Relaxed structures: amorphous Zr58Hf31Ti11 oxide

A learned potential made each cell by melting and quenching, and DFT then relaxed it at 0 K.

A cell of the glass, with its volume free (Hf10O66Ti4Zr19), relaxed in r2SCAN+rVV10:
99
Lattice="10.6508 0 0 0 10.6508 0 0 0 10.6508" pbc="T T T"
O 7.26 7.719 0.098
O 10.119 7.625 0.174
Ti 3.963 6.676 0.423
Hf 1.176 0.175 0.79
Zr 9.307 3.361 0.774
O 9.565 9.877 0.82
O 7.967 1.658 0.898
Hf 6.96 5.888 1.229
Zr 5.702 9.233 1.162
Zr 3.876 2.175 1.37
Hf 1.637 4.975 1.465
O 5.096 0.482 1.641
O 10.537 1.589 1.67
O 5.428 7.265 1.671
Ti 10.346 8.238 1.922
O 8.231 4.439 2.15
O 3.178 6.257 2.08
O 1.31 9.135 2.127
O 2.411 0.885 2.343
Hf 8.842 0.535 2.376
O 2.585 3.49 2.436
O 0.405 6.538 2.384
O 8.343 7.064 2.446
O 0.104 3.998 2.492
O 7.17 9.719 2.519
O 5.659 5.161 2.851
O 4.399 9.096 2.976
O 4.934 2.426 3.217
Zr 1.166 2.264 3.433
Zr 9.536 5.491 3.359
O 9.617 9.481 3.378
O 7.451 1.523 3.484
Zr 4.612 6.913 3.58
Zr 5.677 0.447 3.663
Hf 2.613 9.578 3.963
O 9.837 1.479 4.061
Zr 7.965 8.378 4.131
Ti 5.187 3.945 4.359
O 1.503 0.51 4.544
O 9.541 4.133 4.849
O 9.292 6.902 4.812
O 6.392 7.142 4.76
O 3.174 7.817 4.825
O 4.032 0.177 4.934
O 6.636 9.685 5.022
Zr 8.174 2.563 5.096
O 6.813 4.041 5.123
O 4.259 5.536 5.109
O 1.385 3.081 5.232
O 0.827 8.798 5.232
Zr 10.481 10.557 5.395
O 4.29 3.076 5.716
O 1.04 5.924 5.691
O 6.436 1.386 5.774
O 8.936 9.093 5.984
O 8.896 1.011 6.355
Hf 0.288 4.181 6.364
Zr 10.404 7.525 6.444
Zr 2.953 6.502 6.45
Zr 4.542 1.366 6.57
Zr 6.445 6.772 6.788
Hf 7.39 10.366 6.764
O 9.147 3.346 7.129
O 0.621 0.427 7.231
O 8.294 6.131 7.269
O 4.54 7.571 7.382
O 1.675 7.723 7.494
O 3.463 10.281 7.74
O 6.854 8.573 7.825
O 5.845 0.35 7.977
O 3.086 5.015 8.028
O 5.936 5.246 7.982
O 1 2.983 8.068
Zr 9.835 1.598 8.216
O 3.638 2.261 8.232
O 0.368 5.518 8.201
O 6.42 2.903 8.369
Zr 7.86 4.451 8.397
O 9.851 8.243 8.368
Hf 4.949 9.191 8.554
O 8.419 0.15 8.747
Zr 2.153 0.884 8.651
Hf 4.631 3.905 9.04
Ti 1.546 4.436 9.101
Zr 0.975 7.741 9.371
O 8.68 2.733 9.513
O 0.359 1.154 9.791
Hf 6.87 1.472 9.81
Zr 8.562 8.885 9.845
O 1.567 9.533 9.848
O 6.422 10.095 10.139
O 4.275 8.398 10.317
O 8.009 4.957 10.366
O 2.156 6.356 10.399
O 2.935 3.884 10.488
O 5.173 5.461 10.538
O 2.85 1.004 10.563
O 5.318 2.579 10.575
O 0.333 4.284 10.622

A cell of the glass, with its volume free (Hf11O68Ti3Zr20), relaxed in r2SCAN+rVV10:
102
Lattice="10.6824 0 0 0 10.6824 0 0 0 10.6824" pbc="T T T"
Zr 1.863 1.01 0.054
O 8.688 3.268 0.198
O 6.168 5.35 0.249
O 3.42 6.196 0.168
O 0.926 6.607 0.223
O 10.518 1.499 0.393
O 6.597 7.824 0.369
O 9.537 8.202 0.361
O 4.251 9.049 0.518
O 1.1 9.812 0.514
O 6.631 1.815 0.708
Zr 2.368 8.104 0.828
O 1.137 4.313 1.182
O 8.922 10.394 1.334
Zr 8.639 1.688 1.5
Zr 4.506 5.145 1.543
Zr 7.639 6.387 1.548
O 2.776 1.235 1.837
Hf 4.883 2.032 1.816
Zr 5.464 8.721 2.08
Ti 0.812 5.748 2.186
O 6.031 3.748 2.271
O 5.694 0.025 2.443
O 3.556 3.61 2.383
O 9.622 6.277 2.367
O 0.977 7.812 2.398
O 5.547 6.666 2.549
Zr 9.682 8.782 2.454
O 2.72 5.914 2.716
O 7.708 8.118 2.672
O 3.412 8.583 2.762
O 10.096 2.078 2.962
O 0.432 10.134 3.243
Hf 1.275 1.28 3.339
O 7.634 1.904 3.353
O 7.557 5.372 3.511
O 0.63 5.056 3.948
O 5.153 1.98 3.958
Ti 2.827 4.518 3.965
Zr 1.847 8.772 4.12
Hf 6.556 3.547 4.226
Hf 6.531 0.217 4.289
O 8.571 10.292 4.318
O 2.465 2.711 4.35
O 4.688 4.869 4.419
Hf 9.431 5.879 4.43
O 5.916 8.764 4.428
Hf 6.252 6.707 4.532
O 10.118 7.939 4.46
O 2.535 0.053 4.568
Zr 9.148 1.884 4.885
O 8.696 3.865 5.144
O 0.431 1.631 5.156
Zr 3.72 1.498 5.458
O 8.011 7.056 5.519
O 5.104 0.059 5.703
O 2.089 7.589 5.681
O 7.155 1.737 5.765
O 2.593 4.902 5.879
O 6.496 4.86 5.876
Hf 9.203 9.177 5.864
O 5.025 6.978 6.134
O 0.569 9.604 6.31
O 9.996 5.605 6.477
Hf 5.453 8.93 6.62
O 9.312 0.622 6.688
O 4.583 3.008 6.651
Zr 4.515 5.036 6.722
O 7.419 9.605 6.694
Hf 0.753 0.875 6.974
Zr 0.98 4.747 7.074
Zr 8.015 5.024 7.183
O 2.703 1.403 7.253
O 3.527 9.219 7.296
O 0.234 2.868 7.43
Hf 1.69 8.293 7.518
Hf 7.329 0.894 7.709
O 1.358 6.416 8.237
O 5.744 10.428 8.224
O 8.298 3.355 8.307
O 8.171 6.788 8.255
O 3.221 4.491 8.363
O 6.166 5.109 8.4
O 10.344 8.607 8.549
O 5.537 7.879 8.576
O 5.98 2.229 8.674
Zr 3.915 2.504 8.665
O 0.6 0.542 8.94
O 10.681 4.701 9.195
O 8.609 0.779 9.297
Zr 4.283 9.502 9.258
Zr 10.079 2.702 9.384
O 2.461 8.537 9.442
Ti 6.656 6.713 9.458
Zr 10.004 6.819 9.564
O 1.86 2.82 9.747
O 3.626 0.728 9.766
Zr 6.759 3.468 10.09
Zr 1.971 4.948 10.065
Zr 9.935 10.056 10.135
O 8.438 5.882 10.45
O 4.551 3.293 10.681

A cell of the glass, with its volume free (Hf10O66Ti4Zr19), relaxed in r2SCAN+rVV10:
99
Lattice="10.6614 0 0 0 10.6614 0 0 0 10.6614" pbc="T T T"
O 8.609 5.075 0.093
Zr 5.086 2.987 0.268
O 8.963 8.175 0.32
O 1.456 7.741 0.421
O 3.769 6.852 0.684
O 5.912 4.8 0.77
O 6.675 7.252 0.781
Hf 1.964 5.761 0.978
O 2.821 10.044 1.058
Zr 8.526 1.152 1.151
O 0.587 4.219 1.233
O 3.349 4.166 1.247
Zr 5.106 10.616 1.223
Hf 10.651 8.808 1.342
O 6.909 2.51 1.353
O 4.394 1.787 1.727
O 7.08 10.196 1.736
O 1.796 1.603 1.813
Hf 7.707 4.32 1.779
Ti 7.651 8.458 1.864
Zr 5.199 6.378 2.016
O 9.839 10.565 2.138
O 9.214 2.974 2.245
Ti 2.941 2.944 2.669
O 1.107 6.154 2.831
O 9.185 8.19 2.86
O 4.506 9.809 2.926
O 1.235 8.895 2.989
Zr 2.472 10.653 3.148
Zr 10.496 4.3 3.191
O 8.851 5.498 3.17
O 6.424 7.796 3.186
O 6.402 5.121 3.271
O 3.786 7.157 3.447
O 1.644 3.605 3.831
O 4 4.242 3.86
O 3.427 1.665 4.003
O 0.9 0.493 4.304
O 6.111 2.297 4.322
Hf 1.881 7.352 4.347
Zr 9.994 9.661 4.29
Ti 5.673 3.944 4.613
Hf 4.846 8.598 4.576
Zr 7.902 6.618 4.781
O 9.937 3.405 5.028
O 9.138 0.515 5.09
O 3.336 10.061 5.099
O 6.042 10.175 5.141
O 8.509 8.512 5.344
O 0.802 8.673 5.444
Zr 4.74 1.068 5.451
Zr 2.725 4.334 5.62
O 1.411 5.891 5.675
Hf 0.076 1.608 5.785
O 7.047 4.681 5.808
O 6.2 7.544 5.841
O 3.335 7.795 5.921
O 9.274 5.996 6.006
O 4.647 3.058 6.24
O 1.832 2.661 6.325
O 4.547 5.452 6.291
Zr 8.903 4.072 6.646
Zr 7.216 9.418 6.707
Zr 2.08 9.566 6.985
O 0.898 0.365 7.178
O 3.645 0.93 7.28
O 9.49 2.172 7.309
Zr 4.657 7.149 7.418
O 6.444 0.682 7.51
O 5.098 9.135 7.52
Zr 5.742 4.24 7.611
O 8.905 10.273 7.584
O 2.415 4.638 7.711
Zr 0.801 6.235 7.949
O 0.711 8.316 8.007
O 7.451 3.393 8.14
O 10.228 4.568 8.105
Hf 2.692 2.69 8.211
O 6.142 6.045 8.532
Zr 8.14 1.334 8.571
O 7.56 8.383 8.553
O 3.127 7.338 8.741
Zr 4.81 0.096 8.765
O 9.571 6.904 8.853
O 4.504 3.54 9.001
Hf 9.603 9.03 8.986
O 2.679 9.885 9.077
O 1.157 2.459 9.514
Hf 7.74 6.717 9.711
O 1.167 5.505 9.828
O 3.504 1.483 9.871
O 5.977 1.152 10.145
Zr 10.344 3.948 10.068
O 8.478 10.652 10.08
O 9.106 2.359 10.228
Ti 3.083 8.404 10.271
O 4.843 9.294 10.351
O 0.282 10.019 10.369
Hf 1.768 0.738 10.581

A cell of the glass, with its volume free (Hf10O66Ti4Zr19), relaxed in r2SCAN+rVV10:
99
Lattice="10.7162 0 0 0 10.7162 0 0 0 10.7162" pbc="T T T"
Zr 6.954 7.612 0.168
O 2.193 1.623 0.259
Zr 9.331 4.667 0.452
O 10.219 0.205 0.835
O 6.002 5.912 0.98
O 4.567 2.749 1.215
O 8.337 8.972 1.245
O 7.207 0.637 1.366
Hf 1.501 3.315 1.427
O 0.345 5.171 1.428
O 0.368 7.918 1.443
O 8.191 3.24 1.496
Zr 4.234 4.934 1.517
O 3.078 6.858 1.488
O 3.311 9.459 1.462
Hf 3.564 0.729 1.687
O 5.997 8.173 2.008
Hf 6.386 2.351 2.148
O 8.464 5.621 2.229
Hf 10.193 9.565 2.344
O 2.513 4.672 2.601
O 10.693 2.742 2.685
O 5.266 0.684 2.819
O 2.442 1.969 2.821
O 5.773 4.188 2.887
Zr 1.234 6.363 2.877
Hf 3.999 8.199 2.89
Zr 6.867 9.898 2.938
Hf 6.641 6.104 2.986
O 1.103 10.432 3.173
Zr 9.026 3.803 3.392
O 8.797 10.589 3.398
O 4.567 6.3 3.512
O 7.495 2.413 3.972
O 10.378 5.392 4.014
O 7.425 7.765 4.035
O 2.31 8.112 3.962
O 10.407 8.213 4.12
Zr 0.918 1.629 4.185
O 5.121 9.091 4.25
O 7.629 5.092 4.573
O 1.963 5.7 4.942
Zr 9.061 6.865 4.917
Ti 1.221 9.412 4.952
O 7.06 10.274 5.038
O 9.964 2.835 5.076
O 10.609 0.218 5.27
Hf 8.658 0.807 5.353
Ti 3.807 5.849 5.373
O 1.868 2.866 5.506
O 4.532 4.284 5.526
Hf 6.474 3.508 5.567
Ti 6.347 8.627 5.615
O 2.466 0.101 5.735
O 5.227 1.921 5.823
Zr 0.538 4.466 5.85
O 5.278 7.014 5.968
O 9.528 5.572 6.407
Zr 3.455 1.991 6.508
O 7.996 7.751 6.507
O 7.734 2.169 6.6
O 1.068 8.762 6.616
O 8.776 10.407 7.009
O 3.344 6.057 7.221
O 6.979 4.471 7.267
O 5.906 9.094 7.34
O 0.835 4.628 7.762
Zr 2.067 10.036 7.794
Zr 4.918 7.195 8.038
Ti 8.58 8.991 7.971
O 3.298 3.306 8.123
Zr 8.38 5.855 8.106
O 3.863 0.735 8.153
O 1.153 1.036 8.185
O 9.727 7.492 8.277
O 3.581 8.762 8.4
Zr 7.487 2.686 8.56
Zr 2.423 5.136 8.826
O 6.714 6.718 8.904
Zr 5.34 10.191 9.032
O 6.817 0.803 9.11
O 8.677 4.247 9.267
O 9.787 9.726 9.345
O 9.09 1.658 9.52
O 5.802 3.165 9.544
O 7.382 9.168 9.487
O 3.97 6.34 9.658
O 1.432 6.764 9.749
Hf 4.025 2.41 9.817
O 1.528 9.371 9.803
Zr 0.327 1.257 9.954
Hf 10.595 7.967 10.095
O 5.144 8.508 10.237
O 8.915 6.593 10.447
Zr 8.294 0.042 10.512
Zr 3.031 8.072 10.474
O 4.549 0.549 10.612
O 0.142 3.216 10.601
O 2.943 4.136 10.662

A cell of the glass, with its volume free (Hf11O68Ti3Zr20), relaxed in r2SCAN+rVV10:
102
Lattice="10.9335 0 0 0 10.9335 0 0 0 10.9335" pbc="T T T"
Zr 8.534 7.943 0.048
O 4.473 9.516 0.02
O 2.402 1.972 0.237
O 1.792 9.56 0.3
O 9.607 9.717 0.327
O 5.011 1.119 0.51
Hf 3.101 7.932 0.514
Zr 5.403 3.096 0.653
O 10.324 7.434 0.692
O 4.983 7.057 0.792
Hf 6.294 10.383 0.756
O 9.447 2.404 0.966
Hf 0.552 5.804 0.979
O 0.739 3.683 1.097
O 7.835 0.564 1.524
O 7.286 8.587 1.542
Hf 0.153 9.14 1.61
O 10.883 0.26 1.984
Zr 1.396 1.773 2.008
O 1.468 7.569 1.98
O 2.803 0.273 2.271
O 5.737 3.744 2.457
O 1.912 5.312 2.538
O 3.633 8.435 2.499
O 5.484 10.088 2.539
O 10.2 5.518 2.63
Hf 5.687 7.896 2.639
Zr 9.139 1.108 3.064
O 7.016 6.507 3.262
O 9.959 8.471 3.308
O 10.653 2.445 3.527
O 4.422 6.234 3.45
Zr 0.612 4.323 3.718
Zr 2.604 6.892 3.69
O 2.05 2.604 3.751
Hf 3.852 10.187 3.771
Zr 8.874 6.283 3.997
O 8.117 10.459 3.977
Zr 5.751 4.815 4.119
O 8.09 2.114 4.509
O 5.223 8.666 4.62
O 10.491 0.071 4.66
O 2.423 8.738 4.668
O 7.692 4.754 4.826
Ti 9.481 9.343 4.896
O 5.195 0.509 5.049
O 10.159 4.983 5.148
O 1.861 5.238 5.144
O 2.632 0.235 5.229
Zr 1.01 1.428 5.231
Hf 7.211 0.538 5.488
O 5.178 3.503 5.523
O 8.84 7.49 5.587
O 5.25 6.103 6.01
O 10.891 8.672 6.042
Zr 8.749 3.686 6.116
O 10.825 2.838 6.398
Zr 4.804 8.04 6.449
O 8.211 9.879 6.372
Zr 1.809 9.369 6.571
O 2.526 2.444 6.704
Zr 4.079 0.939 6.798
Hf 1.449 4.266 6.925
O 2.869 7.438 6.891
O 8.427 1.685 6.957
O 0.813 0.276 7.072
O 3.797 9.872 7.067
Zr 5.083 4.521 7.254
Zr 10.023 7.246 7.34
O 6.229 0.361 7.438
O 7.126 3.8 7.483
O 9.044 5.373 7.578
O 0.67 5.937 7.768
O 6.16 8.321 7.861
O 3.115 4.717 8.009
Zr 10.467 1.429 8.11
O 4.877 2.536 8.178
Hf 7.587 9.791 8.31
O 1.018 8.398 8.372
Zr 6.947 2.023 8.525
Ti 2.082 6.976 8.573
O 6.039 5.642 8.722
O 8.913 8.089 8.768
O 9.325 10.847 8.751
O 0.961 3.261 8.855
O 3.201 0.807 8.996
O 9.048 2.817 9.173
Hf 2.932 2.839 9.281
Zr 8.047 4.842 9.282
O 3.737 7.57 9.382
Zr 5.689 7.29 9.774
O 7.214 0.476 9.895
O 0.022 1.338 10.116
O 6.906 9.001 10.124
O 6.827 3.344 10.203
O 9.969 4.994 10.459
O 1.841 6.492 10.499
Ti 10.506 3.228 10.633
O 3.992 3.93 10.569
O 7.49 6.289 10.625
Zr 9.138 0.652 10.794
Hf 3.188 0.12 10.898

A cell of the glass, with its volume free (Hf10O66Ti4Zr19), relaxed in r2SCAN+rVV10:
99
Lattice="10.5561 0 0 0 10.5561 0 0 0 10.5561" pbc="T T T"
O 4.728 1.901 0.083
O 9.996 3.497 0.124
O 2.149 0.731 0.203
O 7.595 0.924 0.427
O 7.043 6.27 0.414
O 9.969 6.651 0.438
Zr 8.716 5.04 0.642
Hf 1.672 9.406 0.894
O 2.042 7.243 0.985
Zr 0.713 2.019 1.1
O 4.786 7.741 1.146
Hf 6.573 8.896 1.129
O 2.34 3.313 1.174
O 7.584 3.317 1.345
Zr 6.012 1.888 1.669
O 0.191 10.442 1.713
Zr 5.57 5.77 1.841
O 4.852 3.784 1.859
O 8.471 8.905 1.999
Zr 0.81 6.201 2.244
O 3.103 9.618 2.198
O 9.682 2.053 2.358
O 9.779 4.894 2.414
O 5.858 10.237 2.48
Hf 8.999 0.138 2.795
O 6.441 7.662 2.848
Zr 3.324 3.215 3.103
O 6.966 5.035 3.086
Zr 4.337 8.517 3.212
O 7.466 1.536 3.252
O 4.749 1.735 3.347
O 1.612 2.008 3.283
O 10.47 7.612 3.307
O 2.067 5.005 3.368
Zr 8.548 3.504 3.456
O 4.52 6.307 3.499
Zr 8.225 7.646 3.849
O 2.571 7.762 4.042
O 7.742 9.663 4.369
O 10.136 10.486 4.493
Hf 6.133 0.637 4.573
O 8.605 5.649 4.748
O 4.33 4.091 4.831
Ti 0.873 1.461 4.861
O 9.822 2.737 4.943
O 1.977 10.311 4.921
Zr 2.994 5.947 5.025
Zr 0.896 8.501 4.99
O 7.23 3.369 5.077
Zr 6.261 5.267 5.06
O 4.877 9.521 5.057
O 6.858 7.218 5.551
O 9.339 8.027 5.622
O 7.614 1.059 5.995
O 4.851 1.54 5.968
O 2.241 1.996 5.96
O 1.259 6.724 5.995
O 4.651 6.341 6.156
Zr 8.858 10.001 6.232
Zr 3.342 0.168 6.366
O 2.387 4.538 6.466
Hf 8.51 2.846 6.613
Hf 8.833 6.253 6.697
Zr 3.904 3.218 6.769
Hf 5.335 8.194 6.797
O 3.16 8.616 6.827
O 0.456 9.291 6.904
O 10.109 1.259 6.956
O 7.188 4.87 6.989
O 7.055 9.247 7.122
O 9.838 4.474 7.18
Hf 1.099 5.298 7.773
O 4.888 10.225 7.876
O 2.086 0.051 8.101
O 10.362 6.942 8.058
Ti 1.74 8.52 8.051
O 4.884 4.206 8.259
O 9.058 9.913 8.334
Ti 0.17 0.332 8.434
O 3.508 2.081 8.434
O 7.912 6.835 8.42
O 7.784 1.84 8.471
O 2.292 6.798 8.619
O 5.193 7.309 8.669
Zr 6.929 10.421 8.821
Zr 6.385 5.501 8.894
O 1.921 4.202 9.192
Zr 9.34 7.951 9.523
Hf 3.802 0.374 9.553
O 7.781 4.136 9.561
O 0.521 9.105 9.605
O 3.014 9.015 9.757
O 10.172 1.292 9.864
Zr 3.604 3.563 10.034
O 7.628 8.878 9.984
Hf 3.661 7.154 10.058
Ti 8.475 2.36 10.162
O 5.505 10.06 10.311
O 4.575 5.371 10.471
